Relaxed structures: Fm-3m RbBr(100) on P3221 CaIr2P2(10-10)

2 cells of RbBr(100) on 1 of CaIr2P2(10-10), with [010] along [1-210]; the film is strained by +2.7% and −3.9% in the plane and +0.4% along its normal. The learned potential PET-MAD placed the film on the substrate, for up to three pairs of terminations. DFT then relaxed up to 6 Å on each side of the interface, with the rest of the substrate held and the rest of the film rigid, and the same atoms of each slab alone.

The interface (12 Br, 12 Ca, 24 Ir, 24 P and 12 Rb atoms), relaxed in r2SCAN+rVV10:
84
Lattice="6.5896 0 0 0 7.0403 0 0 0 56" pbc="T T F"
Ir 1.979 5.866 6.978
Ca 4.633 6.989 7.637
P 3.176 4.248 7.801
P 1.867 0.382 8.437
P 5.253 2.691 8.934
Ir 2.931 2.338 9.042
Ca 0.815 4.678 9.61
Ir 0.173 1.178 9.765
Ir 4.322 4.68 9.825
P 5.239 6.736 10.428
Ir 2.905 7.038 10.575
P 1.852 2.025 11.07
P 2.931 4.987 11.686
Ca 4.679 2.366 11.92
Ir 4.89 5.867 12.517
Ir 1.596 3.52 12.697
Ca 1.305 0 13.2
P 6.229 4.392 13.521
P 5.09 0.302 14.179
Ir 6.141 2.347 14.684
P 1.859 2.648 14.803
Ir 3.398 1.173 15.46
Ir 0.897 4.694 15.46
Ca 3.98 4.694 15.46
P 1.859 6.739 16.118
Ir 6.141 0 16.237
P 5.09 2.045 16.742
P 6.229 4.995 17.399
Ca 1.305 2.347 17.72
Ir 1.596 5.867 18.224
Ir 4.89 3.52 18.404
Ca 4.6 0 18.907
P 2.935 4.392 19.228
P 1.796 0.302 19.886
Ir 2.846 2.347 20.391
P 5.154 2.648 20.509
Ir 0.104 1.173 21.167
Ca 0.685 4.694 21.167
Ir 4.191 4.694 21.167
P 5.154 6.739 21.825
Ir 2.846 0 21.944
P 1.796 2.045 22.448
P 2.935 4.995 23.106
Ca 4.6 2.347 23.427
Ir 4.89 5.867 23.931
Ir 1.602 3.519 24.102
Ca 1.316 7.016 24.675
P 6.237 4.384 24.924
P 5.061 0.29 25.605
Ir 6.133 2.331 26.081
P 1.858 2.634 26.2
Ir 3.376 1.138 26.904
Ir 0.928 4.697 26.859
Ca 4.04 4.705 26.941
P 1.848 6.688 27.672
Ir 6.124 7.039 27.666
P 5.066 2.044 28.154
P 6.388 5.059 28.851
Ca 1.246 2.315 29.036
Ir 5.045 3.548 29.707
Rb 4.577 0.309 31.125
Br 1.325 1.229 31.772
Br 4.293 4.039 32.109
Rb 1.061 4.778 32.074
Br 4.641 0.564 35.171
Rb 1.346 0.839 35.247
Rb 4.585 4.104 35.401
Br 1.288 4.342 35.379
Br 1.323 0.682 38.738
Rb 4.618 0.682 38.738
Rb 1.323 4.202 38.738
Br 4.618 4.202 38.738
Rb 1.323 0.682 42.18
Br 4.618 0.682 42.18
Br 1.323 4.202 42.18
Rb 4.618 4.202 42.18
Br 1.332 0.686 45.623
Rb 4.626 0.689 45.628
Rb 1.331 4.209 45.628
Br 4.627 4.206 45.623
Rb 1.324 0.684 49.048
Br 4.619 0.685 49.049
Br 1.324 4.206 49.049
Rb 4.619 4.204 49.048

The strained slab of Fm-3m RbBr(100) alone (12 Br and 12 Rb atoms), relaxed in r2SCAN+rVV10:
24
Lattice="6.5896 0 0 0 7.0403 0 0 0 30.24" pbc="T T F"
Br 1.345 0.617 6.533
Rb 4.637 0.63 6.535
Rb 1.345 4.13 6.54
Br 4.649 4.165 6.529
Rb 4.629 4.143 9.95
Rb 1.338 0.602 9.951
Br 4.636 0.629 9.96
Br 1.336 4.134 9.96
Br 1.334 0.611 13.4
Rb 4.629 0.611 13.4
Rb 1.334 4.131 13.4
Br 4.629 4.131 13.4
Rb 1.334 0.611 16.841
Br 4.629 0.611 16.841
Br 1.334 4.131 16.841
Rb 4.629 4.131 16.841
Br 1.343 0.614 20.285
Rb 4.637 0.618 20.29
Rb 1.342 4.138 20.29
Br 4.637 4.135 20.285
Rb 1.335 0.613 23.71
Br 4.629 0.614 23.711
Br 1.335 4.134 23.711
Rb 4.629 4.133 23.71
